Relaxed point defects in ZnCdS2 (R32)

Each is one defect in a periodic cell, named by the atoms that it adds and removes. Nearby atoms may have rearranged, and its site needn't be the most stable one. Unless it was free, the lattice is the bulk crystal's, which may come from another functional.

One S vacancy (Cd12S23Zn12, charge +2), relaxed in r2SCAN+rVV10:
47
Lattice="0 0 -11.7934 -9.8214 5.6704 -3.9311 9.8214 5.6704 -3.9311" pbc="T T T"
Cd -2.426 8.53 -17.663
S 2.256 5.67 -15.719
S -1.118 7.619 -15.733
Zn 1.208 7.734 -15.718
S 2.27 2.862 -13.768
Cd -6.202 4.933 -13.771
Cd 3.683 4.986 -13.773
S -3.634 5.074 -13.843
S 6.246 5.122 -13.763
Cd -1.223 9.236 -13.828
S 1.309 9.06 -13.742
Zn -3.902 6.704 -12.326
S -1.126 1.957 -11.799
Zn 1.206 2.066 -11.845
Zn 6.088 6.382 -11.798
S -6.077 6.533 -11.81
S 3.792 6.553 -11.795
S -2.671 8.472 -11.803
Zn 2.535 8.5 -11.806
Cd -1.016 8.281 -10.065
S 1.406 3.369 -9.862
Cd -7.406 5.669 -9.829
Cd 2.52 5.67 -9.824
S 7.176 5.667 -9.83
S 1.401 7.964 -9.803
Cd -1.014 3.059 -9.601
Zn 2.533 2.84 -7.851
S -2.661 2.871 -7.868
S -6.062 4.802 -7.857
S 3.791 4.785 -7.855
Zn 6.087 4.965 -7.858
S -1.131 9.371 -7.858
Zn 1.202 9.267 -7.814
Zn -3.891 4.637 -7.321
S 1.311 2.281 -5.912
S 6.239 6.22 -5.89
Cd 3.678 6.349 -5.877
Cd -6.222 6.395 -5.897
S 2.273 8.476 -5.891
Cd -1.219 2.093 -5.841
S -3.655 6.268 -5.8
Zn 1.198 3.611 -3.936
S -1.13 3.709 -3.934
S -7.592 5.665 -3.931
Zn -2.36 5.668 -3.933
Zn 7.442 5.666 -3.934
Cd -2.424 2.804 -1.991

One S vacancy (Cd12S23Zn12, charge -2), relaxed in r2SCAN+rVV10:
47
Lattice="0 0 -11.7934 -9.8214 5.6704 -3.9311 9.8214 5.6704 -3.9311" pbc="T T T"
S 2.33 8.639 -17.736
Zn 1.231 7.718 -15.863
S -1.099 7.579 -15.792
Zn -2.426 5.641 -15.684
Cd -7.294 5.727 -14.15
S 1.354 9.075 -13.901
S 6.26 5.034 -13.784
S -3.691 5.111 -13.805
Cd -1.196 9.151 -13.808
Cd 3.675 4.722 -13.708
Cd -2.428 2.945 -13.62
Zn 2.582 8.471 -11.972
Zn -3.761 6.422 -11.911
S 3.812 6.477 -11.86
S -6.079 6.643 -11.942
Zn 6.14 6.404 -11.831
S -2.638 8.507 -11.831
S -1.07 1.962 -11.72
Zn 1.329 1.978 -11.465
S 1.241 7.931 -10.079
Cd -7.25 5.686 -9.943
S 7.259 5.662 -9.858
Cd -1.333 3.608 -9.822
S -2.745 5.743 -9.8
Cd 2.482 5.753 -9.824
Cd -1.296 7.864 -9.776
S 1.19 3.618 -9.627
Zn 1.727 9.321 -8.186
S -6.075 4.79 -7.917
Zn 6.16 4.935 -7.861
S -0.88 9.438 -7.852
S -2.687 2.853 -7.823
Zn 2.531 2.949 -7.777
Zn -3.78 4.948 -7.784
S 3.836 4.907 -7.849
Cd -2.384 8.407 -6.023
Cd -1.185 2.174 -5.894
S 6.314 6.243 -5.88
Cd 3.756 6.52 -5.865
S 1.369 2.287 -5.813
S -3.732 6.203 -5.798
Cd -6.369 5.399 -5.317
S -1.094 3.684 -3.875
S 2.332 5.624 -3.927
Zn 7.536 5.637 -3.922
Zn 1.242 3.5 -3.73
S 2.308 2.586 -1.809

One S vacancy (Cd12S23Zn12, charge +1, atomic moments summing to 0.4 μB), relaxed in r2SCAN+rVV10:
47
Lattice="0 0 -11.7934 -9.8214 5.6704 -3.9311 9.8214 5.6704 -3.9311" pbc="T T T"
S -7.73 5.669 -15.718
S -1.116 7.608 -15.712
Zn 1.218 7.716 -15.746
Cd -6.253 4.926 -13.81
S -3.667 5.076 -13.842
S 6.264 5.081 -13.765
S 1.348 9.073 -13.793
Cd -1.194 9.214 -13.762
Cd -2.317 2.839 -13.709
S 2.203 2.882 -13.713
Cd 3.695 4.964 -13.73
Zn -3.888 6.773 -12.351
Zn 6.187 6.443 -11.856
S -6.092 6.552 -11.864
Zn 1.069 2.101 -11.768
S 3.872 6.607 -11.816
Zn 2.482 8.482 -11.81
S -2.545 8.42 -11.703
S -1.248 2.064 -11.577
S 1.375 3.474 -9.859
Cd -1.13 7.355 -9.858
Cd -1.118 3.985 -9.793
Cd -7.331 5.675 -9.828
Cd 2.669 5.683 -9.81
S 7.202 5.661 -9.836
S 1.362 7.881 -9.829
S -2.553 2.93 -7.957
S -1.237 9.246 -8.047
Zn 2.475 2.852 -7.873
Zn 1.083 9.232 -7.896
S 3.867 4.723 -7.82
S -6.089 4.784 -7.797
Zn 6.184 4.897 -7.811
Zn -3.885 4.588 -7.301
S 2.229 8.446 -5.96
Cd -1.206 2.113 -5.903
S 1.336 2.271 -5.889
S 6.292 6.261 -5.912
Cd 3.723 6.363 -5.902
Cd -2.341 8.506 -5.917
S -3.69 6.269 -5.793
Cd -6.277 6.404 -5.849
Zn 1.206 3.625 -3.933
S -1.127 3.712 -3.947
Zn -2.388 5.665 -3.93
S 2.315 5.668 -3.929
Zn 7.452 5.654 -3.939

One S vacancy (Cd12S23Zn12, charge -1, atomic moments summing to 0.5 μB), loosely relaxed in r2SCAN+rVV10:
47
Lattice="0 0 -11.7934 -9.8214 5.6704 -3.9311 9.8214 5.6704 -3.9311" pbc="T T T"
S 2.35 8.686 -17.702
Zn 1.215 7.781 -15.758
Zn -2.382 5.676 -15.721
S 2.294 5.699 -15.715
Zn 7.466 5.726 -15.71
S -1.11 7.662 -15.74
Cd -6.563 5.542 -14.466
S -3.754 5.114 -13.902
S 1.358 9.06 -13.765
S 2.385 2.732 -13.675
Cd -2.443 2.934 -13.671
Cd 3.703 4.918 -13.729
S 6.27 5.147 -13.748
Cd -1.209 9.202 -13.74
S -6.177 6.481 -12.005
S -0.96 1.897 -11.852
Zn -3.846 6.384 -11.946
S 3.812 6.549 -11.772
Zn 6.148 6.457 -11.76
S -2.718 8.468 -11.842
Zn 2.586 8.532 -11.804
Zn 1.456 1.895 -11.598
Cd -1.289 3.486 -9.909
S -2.778 5.598 -9.931
Cd -7.253 5.669 -9.855
Cd -1.343 7.714 -9.859
S 1.249 7.91 -9.873
Cd 2.466 5.651 -9.824
S 7.247 5.707 -9.787
S 1.269 3.431 -9.748
Zn -3.795 4.916 -7.866
S -1.138 9.363 -7.923
Zn 2.534 2.836 -7.829
S -2.639 2.869 -7.848
S 3.802 4.82 -7.831
Zn 6.132 4.927 -7.834
Zn 1.105 8.865 -7.771
S -6.128 4.879 -7.718
Cd -1.186 2.213 -5.873
S -3.546 6.221 -5.921
S 6.244 6.275 -5.872
Cd 3.696 6.457 -5.893
Cd -2.461 8.496 -5.93
S 1.383 2.284 -5.834
Cd -6.159 6.056 -5.355
S -1.061 3.737 -3.863
Zn 1.269 3.557 -3.826

One Cd vacancy (Cd11S24Zn12, charge -1, atomic moments summing to 0.7 μB), relaxed in r2SCAN+rVV10:
47
Lattice="0 0 -11.7934 -9.8214 5.6704 -3.9311 9.8214 5.6704 -3.9311" pbc="T T T"
S 2.267 8.518 -17.689
Zn -2.439 5.647 -15.695
S -1.147 7.624 -15.715
Zn 1.229 7.741 -15.697
S 2.233 2.858 -13.767
S -3.645 5.121 -13.753
S 6.222 5.098 -13.757
S 1.329 9.036 -13.765
Cd -2.449 2.863 -13.746
Cd 3.656 4.964 -13.739
Cd -1.177 9.245 -13.717
Cd -6.252 5.087 -13.609
S -1.122 1.951 -11.789
Zn 1.215 2.071 -11.781
Zn 6.115 6.417 -11.772
Zn -3.825 6.488 -11.784
S 3.789 6.547 -11.781
S -2.653 8.522 -11.797
Zn 2.551 8.543 -11.828
S -6.076 6.438 -11.559
S -2.583 5.671 -9.855
Cd -1.208 7.809 -9.857
S 1.351 3.352 -9.796
Cd -1.192 3.531 -9.81
Cd 2.466 5.647 -9.823
S 7.23 5.697 -9.823
S 1.342 7.958 -9.837
S -6.073 4.848 -8.029
Zn -3.757 4.895 -7.957
S -2.67 2.83 -7.882
S 3.793 4.771 -7.871
Zn 6.112 4.931 -7.88
Zn 1.213 9.276 -7.865
S -1.128 9.374 -7.865
Zn 2.576 2.733 -7.762
Cd -1.117 2.164 -5.981
Cd -6.269 6.358 -6.042
S 1.348 2.257 -5.863
S -3.657 6.21 -5.926
S 6.225 6.236 -5.892
Cd 3.662 6.376 -5.934
Cd -2.459 8.485 -5.913
Zn 1.19 3.619 -4.048
S -1.164 3.72 -3.94
S -7.531 5.67 -3.947
S 2.285 5.678 -3.937
Zn 7.434 5.669 -3.934

One Zn vacancy (Cd12S24Zn11, charge -1, atomic moments summing to 0.7 μB), relaxed in r2SCAN+rVV10:
47
Lattice="0 0 -11.7934 -9.8214 5.6704 -3.9311 9.8214 5.6704 -3.9311" pbc="T T T"
Cd -2.369 8.47 -17.633
Zn 1.149 7.724 -15.808
S -7.519 5.668 -15.704
S -1.126 7.519 -15.691
Cd -2.376 2.893 -13.793
Cd 3.707 4.966 -13.788
S 1.292 9.064 -13.777
Cd -1.328 9.162 -13.842
S 2.275 2.857 -13.728
Cd -6.057 4.887 -13.737
S -3.604 5.058 -13.686
S 6.255 5.093 -13.742
S -1.115 1.932 -11.788
Zn 1.203 2.052 -11.775
Zn -3.715 6.321 -11.804
Zn 6.115 6.448 -11.801
S 3.778 6.543 -11.804
S -6.06 6.563 -11.793
S -2.685 8.471 -11.817
Zn 2.506 8.488 -11.808
Cd -7.404 5.714 -9.856
S 1.315 3.396 -9.82
Cd -1.241 3.485 -9.815
S -2.571 5.665 -9.829
Cd 2.466 5.67 -9.829
S 7.18 5.674 -9.826
Cd -1.257 7.848 -9.849
S 1.309 7.958 -9.845
S -6.058 4.795 -7.89
S 3.786 4.806 -7.867
Zn -3.687 4.947 -7.9
Zn 1.204 9.296 -7.877
S -1.119 9.377 -7.852
S -2.667 2.847 -7.838
Zn 2.52 2.844 -7.84
Zn 6.119 4.888 -7.847
S -3.653 6.299 -6.029
S 1.289 2.307 -5.909
S 6.257 6.232 -5.903
Cd 3.712 6.348 -5.866
Cd -6.146 6.413 -5.89
S 2.278 8.473 -5.937
Cd -1.311 2.202 -5.754
Zn 1.102 3.585 -3.884
S -1.141 3.823 -3.927
S 2.269 5.66 -3.93
Zn 7.434 5.663 -3.934

One interstitial S atom (Cd12S25Zn12, charge -2), loosely relaxed in r2SCAN+rVV10:
49
Lattice="0 0 -11.7934 -9.8214 5.6704 -3.9311 9.8214 5.6704 -3.9311" pbc="T T T"
S 2.273 8.54 -17.595
S -0.015 11.32 -15.895
S 2.259 5.678 -15.69
S -1.157 7.564 -15.74
Zn 7.449 5.697 -15.628
Zn 1.165 7.735 -15.605
Cd -1.212 9.69 -14.229
Cd -6.157 5.044 -13.768
S -3.581 5.02 -13.788
S 2.258 2.889 -13.67
Cd 3.699 5.009 -13.742
S 6.247 5.099 -13.676
S 1.217 8.757 -13.522
S -2.513 8.5 -12.058
S -1.11 1.983 -11.865
Zn -3.627 6.458 -11.861
S -5.957 6.556 -11.786
Zn 1.22 2.04 -11.71
S 3.799 6.549 -11.745
Zn 6.122 6.455 -11.681
Zn 2.638 8.568 -11.713
Cd -7.807 5.443 -10.319
Cd -1.17 7.918 -10.017
Cd -1.273 3.516 -9.862
S 1.305 3.371 -9.751
Cd 2.469 5.641 -9.816
S -2.565 5.745 -9.844
S 1.387 7.963 -9.746
S 6.981 5.921 -9.589
S -6.103 4.924 -8.128
S -2.688 2.883 -7.902
Zn -3.782 4.941 -7.924
S -1.158 9.375 -7.918
Zn 2.557 2.815 -7.762
S 3.772 4.797 -7.824
Zn 6.099 4.787 -7.785
Zn 1.165 9.263 -7.767
Cd -0.836 1.868 -6.387
Cd -6.246 6.366 -6.079
S -3.671 6.217 -5.911
Cd 3.649 6.393 -5.881
Cd -2.404 8.467 -5.916
S 6.198 6.148 -5.8
S 1.595 2.346 -5.705
S -1.174 3.592 -4.157
S -7.541 5.64 -4.002
Zn -2.377 5.58 -3.979
Zn 1.121 3.647 -3.854
Cd -2.398 2.722 -2.152

One interstitial S atom (Cd12S25Zn12, charge -1, atomic moments summing to 0.6 μB), loosely relaxed in r2SCAN+rVV10:
49
Lattice="0 0 -11.7934 -9.8214 5.6704 -3.9311 9.8214 5.6704 -3.9311" pbc="T T T"
S 2.276 8.535 -17.637
S -1.181 7.577 -15.754
S 2.243 5.699 -15.691
Zn 1.135 7.749 -15.706
S 0.066 11.193 -15.714
Zn 7.446 5.695 -15.648
Cd -1.303 9.544 -14.097
Cd -6.154 5.032 -13.794
S -3.586 5.029 -13.804
Cd 3.705 5.023 -13.761
S 2.275 2.9 -13.679
S 6.258 5.106 -13.687
S 1.217 8.813 -13.606
S -2.561 8.499 -12.014
S -1.106 1.975 -11.861
Zn -3.645 6.423 -11.873
S -5.966 6.55 -11.81
S 3.787 6.572 -11.768
Zn 1.224 2.05 -11.729
Zn 6.112 6.46 -11.723
Zn 2.609 8.578 -11.718
Cd -7.647 5.512 -10.162
Cd -1.182 7.902 -9.997
Cd -1.269 3.523 -9.879
S -2.571 5.733 -9.867
S 1.301 3.353 -9.756
Cd 2.457 5.635 -9.839
S 1.372 7.964 -9.777
S 7.001 5.876 -9.635
S -6.091 4.922 -8.095
S -2.661 2.868 -7.898
Zn -3.746 4.944 -7.937
S -1.159 9.375 -7.921
Zn 2.579 2.822 -7.788
S 3.773 4.808 -7.846
Zn 6.091 4.828 -7.773
Zn 1.163 9.261 -7.796
Cd -0.887 1.921 -6.279
Cd -6.218 6.392 -6.042
S -3.654 6.201 -5.93
Cd 3.645 6.382 -5.884
Cd -2.428 8.464 -5.942
S 6.195 6.168 -5.808
S 1.571 2.364 -5.734
S -1.164 3.603 -4.128
S -7.553 5.642 -4.009
Zn -2.384 5.581 -3.982
Zn 1.135 3.652 -3.843
Cd -2.401 2.739 -2.126

One interstitial Cd atom (Cd13S24Zn12, charge +2), loosely relaxed in r2SCAN+rVV10:
49
Lattice="0 0 -11.7934 -9.8214 5.6704 -3.9311 9.8214 5.6704 -3.9311" pbc="T T T"
Cd 0.152 8.477 -17.537
S 2.253 5.694 -15.703
Zn 7.459 5.717 -15.653
S -7.619 5.794 -15.714
S -1.176 7.653 -15.623
Zn 1.086 7.398 -14.964
S 2.314 2.885 -13.772
Cd -6.101 5.091 -13.847
Cd -2.467 2.832 -13.739
Cd 3.683 5.001 -13.707
S -3.577 5.139 -13.747
S 6.238 5.197 -13.712
S 1.263 9.196 -13.669
Cd -1.261 9.38 -13.665
S -1.133 1.991 -11.78
Zn 1.166 2.214 -11.82
Zn -3.735 6.477 -11.798
S -6.056 6.585 -11.842
S 3.786 6.616 -11.801
S -2.661 8.537 -11.772
Zn 2.543 8.566 -11.799
Zn 6.092 6.514 -11.704
S 1.237 7.934 -9.972
S 1.31 3.47 -9.846
Cd -1.232 3.573 -9.824
S -2.671 5.688 -9.836
Cd 2.523 5.7 -9.825
Cd -7.25 5.804 -9.799
S 7.148 5.772 -9.752
Cd -1.283 7.793 -9.811
Zn 1.449 9.375 -8.263
S -2.623 2.868 -7.85
Zn 2.502 2.871 -7.897
S -6.03 4.831 -7.857
S 3.781 4.806 -7.852
Zn -3.719 4.894 -7.906
Zn 6.093 4.927 -7.814
S -1.105 9.346 -7.762
S 2.546 8.48 -6.296
Cd -2.973 8.511 -5.997
Cd -1.216 2.199 -5.88
S 1.327 2.336 -5.906
S -3.615 6.172 -5.864
Cd -6.191 6.386 -5.9
S 6.261 6.19 -5.827
Cd 3.74 6.291 -5.839
Zn 1.196 3.577 -3.919
S -1.113 3.735 -3.885
Zn -2.431 5.619 -3.926

One interstitial Cd atom (Cd13S24Zn12, charge +1, atomic moments summing to 0.5 μB), relaxed in r2SCAN+rVV10:
49
Lattice="0 0 -11.7934 -9.8214 5.6704 -3.9311 9.8214 5.6704 -3.9311" pbc="T T T"
S 2.239 8.561 -17.632
Cd 0.032 10.178 -17.096
S -1.13 7.735 -15.821
Zn -2.37 5.702 -15.71
Zn 7.399 5.698 -15.724
Zn 1.208 7.628 -15.604
Cd -2.405 2.861 -13.758
Cd -6.077 5.016 -13.78
S 6.21 5.104 -13.768
S 2.257 2.829 -13.744
Cd 3.654 4.957 -13.742
S -3.541 5.16 -13.733
S 1.294 9.013 -13.728
Cd -1.255 9.221 -13.747
S -1.132 1.955 -11.778
Zn 1.186 2.065 -11.78
Zn 6.099 6.425 -11.775
S -6.031 6.549 -11.788
S 3.78 6.535 -11.797
S -2.634 8.529 -11.751
Zn 2.548 8.499 -11.792
Zn -3.705 6.457 -11.745
Cd -7.379 5.636 -9.87
S 1.318 3.361 -9.812
Cd -1.228 3.546 -9.818
Cd 2.498 5.61 -9.848
S -2.612 5.697 -9.787
S 7.18 5.683 -9.813
Cd -1.208 7.814 -9.806
S 1.326 7.903 -9.848
Zn 1.309 9.23 -7.984
S -2.671 2.822 -7.886
S -6.052 4.797 -7.896
Zn -3.731 4.883 -7.874
Zn 6.104 4.921 -7.851
Zn 2.517 2.829 -7.839
S 3.781 4.789 -7.847
S -1.079 9.414 -7.766
Cd -2.687 8.426 -5.995
Cd -1.249 2.162 -5.918
S 1.3 2.246 -5.897
S -3.645 6.145 -5.856
Cd 3.686 6.339 -5.874
S 6.228 6.26 -5.896
Cd -6.198 6.36 -5.941
S 2.267 5.619 -3.953
Zn 1.185 3.542 -3.934
S -1.127 3.744 -3.946
S -7.553 5.652 -3.927

One interstitial Zn atom (Cd12S24Zn13, charge +2), relaxed in r2SCAN+rVV10:
49
Lattice="0 0 -11.7934 -9.8214 5.6704 -3.9311 9.8214 5.6704 -3.9311" pbc="T T T"
Zn -0.05 8.576 -17.677
S 2.227 8.557 -17.645
S -1.101 7.748 -15.848
S -7.533 5.737 -15.721
Zn 7.41 5.755 -15.66
Zn 1.319 7.67 -15.389
Cd -2.445 2.878 -13.752
Cd -6.105 5.119 -13.785
S -3.563 5.188 -13.773
S 2.289 2.862 -13.746
Cd 3.629 5.013 -13.709
S 6.195 5.213 -13.738
S 1.269 9.113 -13.652
Cd -1.249 9.308 -13.743
S -1.112 1.979 -11.804
Zn 1.195 2.149 -11.786
Zn -3.683 6.484 -11.787
S -6.009 6.575 -11.767
S 3.78 6.575 -11.769
S -2.594 8.544 -11.758
Zn 2.556 8.53 -11.762
Zn 6.086 6.497 -11.697
S 1.325 3.396 -9.801
Cd -1.218 3.54 -9.823
Cd 2.528 5.627 -9.818
Cd -7.332 5.717 -9.817
S -2.617 5.684 -9.831
S 7.172 5.727 -9.773
Cd -1.194 7.762 -9.82
S 1.326 7.921 -9.843
Zn 1.348 9.396 -8.14
S -2.634 2.852 -7.862
S -6.017 4.801 -7.886
Zn -3.709 4.892 -7.917
Zn 2.531 2.848 -7.839
S 3.807 4.796 -7.832
Zn 6.128 4.929 -7.806
S -1.103 9.359 -7.74
Cd -6.202 6.38 -5.967
Cd -1.225 2.183 -5.891
S 1.32 2.297 -5.884
S -3.632 6.18 -5.877
Cd 3.678 6.31 -5.855
Cd -3.032 8.528 -5.928
S 6.224 6.256 -5.842
Zn -2.388 5.676 -3.965
Zn 1.182 3.561 -3.907
S -1.124 3.757 -3.92
S 2.254 5.657 -3.924

S in place of one Cd atom (Cd11S25Zn12, charge +2), loosely relaxed in r2SCAN+rVV10:
48
Lattice="0 0 -11.7934 -9.8214 5.6704 -3.9311 9.8214 5.6704 -3.9311" pbc="T T T"
S -1.206 7.518 -15.794
Zn 1.141 7.538 -15.728
S 1.299 8.865 -13.85
Cd 3.692 5.192 -13.828
Cd -6.203 4.83 -13.696
S -3.684 5.058 -13.715
S 6.227 5.102 -13.749
Cd -1.197 9.034 -13.749
S 2.238 3.041 -13.458
Zn 2.285 8.332 -11.95
S -1.122 1.911 -11.774
Zn 6.143 6.381 -11.77
S 3.825 6.631 -11.773
S -2.766 8.444 -11.845
Zn -3.484 6.262 -11.746
Zn 1.187 1.975 -11.638
S -6.063 6.505 -11.541
S 7.312 5.581 -9.873
Cd 2.392 5.655 -9.929
S -7.36 6.038 -9.922
Cd -1.198 7.97 -9.943
S 1.341 8.005 -9.86
S -2.356 5.644 -9.843
Cd -1.249 3.329 -9.724
S 1.302 3.328 -9.697
S -6.212 5.491 -8.333
S 3.846 4.869 -8.005
Zn 2.634 2.955 -7.871
Zn 6.161 4.934 -7.906
Zn -3.432 5.075 -7.906
Zn 1.174 9.276 -7.856
S -1.148 9.359 -7.864
S -2.733 2.865 -7.76
Cd 3.697 6.404 -6.011
S -3.752 6.153 -5.927
S 6.233 6.181 -5.902
Cd -6.217 6.627 -5.901
S 2.187 8.449 -5.884
Cd -2.488 8.47 -5.926
Cd -1.266 2.072 -5.829
S 1.549 2.271 -5.745
S 2.291 5.528 -4.084
S -1.137 3.667 -3.929
S -7.49 5.637 -3.943
Zn -2.477 5.623 -3.936
Zn 7.418 5.639 -3.915
Zn 1.121 3.63 -3.566
Cd -2.447 2.772 -1.939

S in place of one Cd atom (Cd11S25Zn12, charge +1, atomic moments summing to 0.7 μB), relaxed in r2SCAN+rVV10:
48
Lattice="0 0 -11.7934 -9.8214 5.6704 -3.9311 9.8214 5.6704 -3.9311" pbc="T T T"
S 2.202 8.506 -17.64
S -7.404 5.67 -15.7
Zn -2.445 5.66 -15.69
S 2.237 5.673 -15.706
S -1.217 7.606 -15.734
Zn 1.124 7.692 -15.661
Cd 3.648 4.908 -13.766
S 6.195 5.058 -13.771
Cd -2.455 2.813 -13.703
S -3.664 5.123 -13.657
S 1.197 8.969 -13.735
Cd -1.317 9.155 -13.729
Cd -6.169 4.88 -13.61
Zn 2.449 8.437 -11.933
S -1.095 1.905 -11.787
Zn 1.23 2.006 -11.842
Zn 6.076 6.362 -11.802
S 3.76 6.536 -11.829
S -2.773 8.5 -11.76
Zn -3.523 6.31 -11.669
S -5.992 6.474 -11.389
S 1.417 3.335 -9.874
Cd -1.124 7.972 -9.929
Cd -1.126 3.384 -9.756
S -2.3 5.68 -9.809
Cd 2.441 5.699 -9.85
S 7.17 5.665 -9.825
S 1.42 8.06 -9.845
S -7.086 5.834 -9.745
S -5.923 4.88 -8.287
S -2.758 2.819 -7.918
S 3.76 4.839 -7.876
Zn -3.49 5.016 -7.937
Zn 6.081 4.965 -7.853
S -1.098 9.389 -7.854
Zn 2.44 2.956 -7.804
Zn 1.23 9.333 -7.843
S 1.174 2.477 -5.984
Cd -6.168 6.375 -6.016
Cd -1.345 2.176 -5.92
S -3.665 6.153 -5.925
S 6.188 6.229 -5.862
Cd 3.636 6.38 -5.88
Cd -2.456 8.466 -5.936
Zn 1.115 3.666 -3.984
S -1.226 3.705 -3.903
Zn 7.422 5.646 -3.922
S 2.215 2.776 -2.058

S in place of one Zn atom (Cd12S25Zn11, charge +2), loosely relaxed in r2SCAN+rVV10:
48
Lattice="0 0 -11.7934 -9.8214 5.6704 -3.9311 9.8214 5.6704 -3.9311" pbc="T T T"
Zn 1.406 7.724 -15.704
S -2.395 5.492 -15.589
S -1.228 7.179 -15.447
S 1.196 9.074 -13.879
Cd -6.19 5.018 -13.766
Cd 3.745 4.87 -13.714
S 6.285 5.062 -13.671
Cd -2.433 2.752 -13.607
S -3.483 5.13 -13.619
Cd -1.25 9.274 -13.593
Zn 1.24 2.023 -11.763
S 3.752 6.544 -11.845
Zn 6.071 6.466 -11.783
S -6.042 6.569 -11.814
Zn 2.477 8.475 -11.839
S -1.075 1.843 -11.748
Zn -3.743 6.586 -11.67
S -2.672 8.607 -11.67
S -2.564 5.61 -9.955
S 1.323 3.397 -9.852
Cd -7.422 5.701 -9.878
Cd 2.444 5.699 -9.869
S 1.286 7.974 -9.881
Cd -1.219 3.432 -9.799
S 7.2 5.728 -9.816
Cd -1.247 7.778 -9.726
Zn -3.795 4.982 -8.085
S -6.128 4.755 -7.987
S -2.741 2.892 -7.871
Zn 2.528 2.885 -7.922
S 3.777 4.83 -7.909
Zn 6.085 4.993 -7.865
Zn 1.231 9.307 -7.939
S -1.077 9.335 -7.753
S -3.696 6.365 -6.25
Cd -6.194 6.412 -6.068
Cd -1.267 2.219 -5.996
Cd 3.692 6.413 -5.973
S 1.247 2.334 -5.927
S 6.228 6.217 -5.85
Cd -2.468 8.438 -5.871
S 2.266 8.526 -5.919
Zn 1.407 3.623 -4.015
S -7.459 5.663 -4.007
Zn 7.439 5.587 -3.88
S 2.408 5.675 -3.937
S -1.091 3.833 -3.818
S 2.203 2.841 -1.991

S in place of one Zn atom (Cd12S25Zn11, charge +1, atomic moments summing to 0.7 μB), relaxed in r2SCAN+rVV10:
48
Lattice="0 0 -11.7934 -9.8214 5.6704 -3.9311 9.8214 5.6704 -3.9311" pbc="T T T"
S -0.922 7.376 -15.916
S -7.597 5.676 -15.726
S 2.596 5.692 -15.704
Zn 1.478 7.69 -15.706
S -2.095 5.707 -15.519
S 1.293 9.058 -13.861
Cd -1.206 9.134 -13.823
S 2.178 2.904 -13.693
Cd -6.312 4.916 -13.703
S 6.337 5.095 -13.663
Cd -2.497 2.777 -13.628
Cd 3.805 4.863 -13.632
S -3.815 4.838 -13.485
S -2.724 8.385 -11.988
S 3.817 6.549 -11.771
S -6.158 6.583 -11.798
Zn 2.5 8.465 -11.843
S -1.16 1.925 -11.703
Zn 1.152 2.062 -11.709
Zn -3.831 6.317 -11.71
Zn 6.145 6.461 -11.728
Cd -1.291 7.856 -9.962
S 1.255 7.949 -9.921
S 1.246 3.43 -9.787
Cd -1.306 3.538 -9.769
Cd -7.399 5.719 -9.812
S -2.653 5.703 -9.807
Cd 2.435 5.687 -9.848
S 7.34 5.692 -9.825
Zn 6.153 4.844 -7.952
Zn 1.163 9.285 -7.974
Zn 2.493 2.903 -7.871
S -6.145 4.77 -7.883
S 3.825 4.801 -7.934
Zn -3.82 5.023 -7.909
S -1.151 9.358 -7.937
S -2.741 2.925 -7.775
Cd -2.503 8.437 -6.052
S 6.335 6.137 -5.967
Cd -6.289 6.421 -5.958
S -3.792 6.378 -6.049
Cd 3.803 6.42 -6.016
S 2.204 8.412 -6.006
Cd -1.214 2.265 -5.933
S 1.287 2.387 -5.828
Zn 1.42 3.732 -3.945
Zn 7.424 5.636 -3.91
S -1.005 3.946 -3.769

Cd in place of one S atom (Cd13S23Zn12, charge +2), loosely relaxed in r2SCAN+rVV10:
48
Lattice="0 0 -11.7934 -9.8214 5.6704 -3.9311 9.8214 5.6704 -3.9311" pbc="T T T"
Cd -2.438 8.517 -17.642
S -1.068 7.577 -15.76
Cd -8.645 5.728 -15.725
S 2.348 5.665 -15.719
Zn 1.242 7.704 -15.692
Cd -6.25 5.042 -14.111
S -3.698 5.029 -13.846
Cd 3.821 5.061 -13.791
S 1.389 9.047 -13.785
Cd -1.173 9.159 -13.788
S 2.402 2.866 -13.718
S 6.352 5.167 -13.719
S -6.182 6.469 -11.998
Zn -3.842 6.389 -11.887
S -2.656 8.41 -11.881
S -0.915 1.872 -11.807
Zn 1.224 2.924 -11.821
S 3.863 6.585 -11.79
Zn 2.594 8.526 -11.836
Zn 6.184 6.486 -11.712
S -2.81 5.637 -9.864
Cd -7.316 5.677 -9.853
Cd -1.331 7.727 -9.869
S 1.247 7.862 -9.929
Cd -1.377 3.514 -9.81
Cd 2.625 5.735 -9.792
S 7.317 5.668 -9.819
S 1.19 3.623 -9.699
S 3.901 4.745 -7.891
Zn 6.221 4.856 -7.909
S -1.025 9.36 -7.865
Zn 2.58 2.845 -7.838
S -2.667 2.919 -7.757
Zn -3.833 4.952 -7.811
Zn 1.176 8.559 -7.792
S -6.169 4.903 -7.709
Cd -1.169 2.171 -5.856
S 1.389 2.312 -5.882
S 6.323 6.177 -5.893
Cd 3.779 6.258 -5.891
S 2.384 8.458 -5.915
S -3.68 6.273 -5.821
Cd -6.22 6.279 -5.569
Zn 1.245 3.634 -3.954
S -1.062 3.729 -3.862
Zn 7.409 5.636 -3.93
Zn -2.388 5.653 -3.931
Cd -2.435 2.791 -1.988
